Relaxed surfaces of Sr3TiO5 (I4/mcm)

Miller indices refer to the conventional cell with roughly a = 7.0 Å, c = 11.6 Å. A slab's termination, or an adsorbate's site, needn't be the most stable one. Unless it was free, the lattice is the bulk crystal's, which may come from another functional.

A (100) slab (30 O, 18 Sr and 6 Ti atoms), relaxed in r2SCAN+rVV10 with the first 18 atoms held:
54
Lattice="6.855 0 0 0 11.4188 0 0 0 26.675" pbc="T T F"
Sr 2.21 0 12.12
Sr 4.645 5.709 12.12
O 4.429 1.741 12.336
O 2.426 3.968 12.336
O 2.426 7.45 12.336
O 4.429 9.678 12.336
O 0 0 13.338
Sr 0 2.855 13.338
Ti 3.428 2.855 13.338
O 0 5.709 13.338
Sr 0 8.564 13.338
Ti 3.428 8.564 13.338
O 2.426 1.741 14.339
O 4.429 3.968 14.339
O 4.429 7.45 14.339
O 2.426 9.678 14.339
Sr 4.645 0 14.555
Sr 2.21 5.709 14.555
Sr 4.531 0 8.083
Sr 2.324 5.709 8.083
O 5.526 1.946 8.916
O 1.329 3.764 8.916
O 1.329 7.655 8.916
O 5.526 9.473 8.916
Ti 0 2.855 9.817
Ti 0 8.564 9.817
O 3.449 0 9.965
O 3.406 5.709 9.965
Sr 3.428 2.855 10.15
Sr 3.428 8.564 10.15
O 0.86 1.747 10.947
O 5.996 3.963 10.947
O 5.996 7.456 10.947
O 0.86 9.672 10.947
Sr 5.795 0 11.157
Sr 1.06 5.709 11.157
Sr 1.06 0 15.518
Sr 5.795 5.709 15.518
O 5.996 1.747 15.728
O 0.86 3.963 15.728
O 0.86 7.456 15.728
O 5.996 9.672 15.728
Sr 3.428 2.855 16.525
Sr 3.428 8.564 16.525
O 3.406 0 16.71
O 3.449 5.709 16.71
Ti 0 2.855 16.858
Ti 0 8.564 16.858
O 1.329 1.946 17.759
O 5.526 3.764 17.759
O 5.526 7.655 17.759
O 1.329 9.473 17.759
Sr 2.324 0 18.592
Sr 4.531 5.709 18.592

A (100) slab (50 O, 30 Sr and 10 Ti atoms), relaxed in r2SCAN+rVV10 with the first 30 atoms held:
90
Lattice="6.855 0 0 0 11.4188 0 0 0 33.53" pbc="T T F"
O 2.426 1.741 14.339
O 4.429 3.968 14.339
O 4.429 7.45 14.339
O 2.426 9.678 14.339
Sr 4.645 0 14.555
Sr 2.21 5.709 14.555
Sr 1.218 0 15.548
Sr 5.638 5.709 15.548
O 5.854 1.741 15.764
O 1.001 3.968 15.764
O 1.001 7.45 15.764
O 5.854 9.678 15.764
O 3.428 0 16.765
Ti 0 2.855 16.765
Sr 3.428 2.855 16.765
O 3.428 5.709 16.765
Ti 0 8.564 16.765
Sr 3.428 8.564 16.765
O 1.001 1.741 17.766
O 5.854 3.968 17.766
O 5.854 7.45 17.766
O 1.001 9.678 17.766
Sr 5.638 0 17.983
Sr 1.218 5.709 17.983
Sr 2.21 0 18.975
Sr 4.645 5.709 18.975
O 4.429 1.741 19.191
O 2.426 3.968 19.191
O 2.426 7.45 19.191
O 4.429 9.678 19.191
Sr 4.534 0 8.039
Sr 2.321 5.709 8.039
O 5.508 1.967 8.858
O 1.347 3.743 8.858
O 1.347 7.676 8.858
O 5.508 9.452 8.858
Ti 0 2.855 9.749
Ti 0 8.564 9.749
O 3.446 0 9.916
O 3.409 5.709 9.916
Sr 3.428 2.855 10.137
Sr 3.428 8.564 10.137
O 0.825 1.737 10.893
O 6.03 3.972 10.893
O 6.03 7.447 10.893
O 0.825 9.682 10.893
Sr 5.747 0 11.155
Sr 1.108 5.709 11.155
Sr 2.145 0 12.012
Sr 4.711 5.709 12.012
O 4.412 1.757 12.314
O 2.443 3.953 12.314
O 2.443 7.466 12.314
O 4.412 9.662 12.314
Sr 0 2.855 13.247
Sr 0 8.564 13.247
O 6.85 0 13.332
O 0.005 5.709 13.332
Ti 3.428 2.855 13.359
Ti 3.428 8.564 13.359
O 0.005 0 20.198
Ti 3.428 2.855 20.171
O 6.85 5.709 20.198
Ti 3.428 8.564 20.171
Sr 0 2.855 20.283
Sr 0 8.564 20.283
O 2.443 1.757 21.216
O 4.412 3.953 21.216
O 4.412 7.466 21.216
O 2.443 9.662 21.216
Sr 4.711 0 21.518
Sr 2.145 5.709 21.518
Sr 1.108 0 22.375
Sr 5.747 5.709 22.375
O 6.03 1.737 22.637
O 0.825 3.972 22.637
O 0.825 7.447 22.637
O 6.03 9.682 22.637
Sr 3.428 2.855 23.393
Sr 3.428 8.564 23.393
O 3.409 0 23.614
O 3.446 5.709 23.614
Ti 0 2.855 23.781
Ti 0 8.564 23.781
O 1.347 1.967 24.672
O 5.508 3.743 24.672
O 5.508 7.676 24.672
O 1.347 9.452 24.672
Sr 2.321 0 25.491
Sr 4.534 5.709 25.491
